Relaxed surfaces of Na5WSbSe8 (Fdd2)

Miller indices refer to the conventional cell with roughly a = 27.8 Å, b = 29.4 Å, c = 8.2 Å. A slab's termination, or an adsorbate's site, needn't be the most stable one. Unless it was free, the lattice is the bulk crystal's, which may come from another functional.

A (010) slab (20 Na, 4 Sb, 32 Se and 4 W atoms), relaxed in r2SCAN+rVV10 with the first 36 atoms held:
60
Lattice="8.1545 0 0 -4.0772 13.9886 0 0 0 31.2323" pbc="T T F"
Na 5.966 6.985 11.842
Sb 5.685 3.44 11.934
Na 4.489 0 11.988
Na 8.079 0 11.988
Sb 1.608 10.549 12.042
Na 1.889 7.004 12.134
Se -0.388 4.745 12.397
Na 2.276 3.344 12.831
Se -0.08 9.042 13.1
Se -1.866 12.552 13.395
Se 2.217 12.286 13.705
Se 4.793 2.303 13.954
Na 4.475 10.24 14.456
Se 0.618 1.819 14.729
Se 2.219 5.613 14.667
Se 5.675 7.186 14.792
W -2.405 13.808 15.29
Na 6.52 4.02 15.614
Na 0.404 11.015 15.618
W 3.71 6.814 15.942
Se 3.636 0.192 16.441
Se 2.657 8.813 16.503
Se 4.258 12.607 16.566
Na 2.436 3.246 16.777
Se -1.323 9.297 17.279
Se 0.179 5.291 17.527
Se 4.25 5.557 17.837
Se 6.036 2.048 18.132
Na 4.314 10.338 18.402
Se 1.651 11.739 18.835
Na 8.005 0.01 19.099
Sb -0.431 3.554 19.19
Na -1.627 6.994 19.244
Na 1.963 6.994 19.244
Sb -0.431 10.434 19.299
Na -0.15 13.979 19.39
Se 0.99 2.172 7.297
Se -0.395 13.668 7.788
W 1.728 0.456 8.678
Na 4.082 2.646 8.672
Se 4.259 12.751 8.98
Na 0.363 3.414 9.822
Se 0.64 11.658 10.064
Se 6.276 1.677 10.287
Na -2.119 10.985 10.702
Se 2.26 1.399 10.79
Se 4.043 4.989 10.805
Se 3.749 9.231 11.695
Se 1.71 2.236 19.537
Se 4.299 8.393 20.442
Se -2.073 11.983 20.428
Na 3.997 3.991 20.531
Se 0.16 8.671 20.945
Se 6.756 4.664 21.168
Na 2.401 10.408 21.41
Se 2.22 5.757 22.252
W 3.767 7.45 22.554
Na -2.034 9.641 22.561
Se 5.721 6.674 23.444
Se 3.029 9.166 23.935
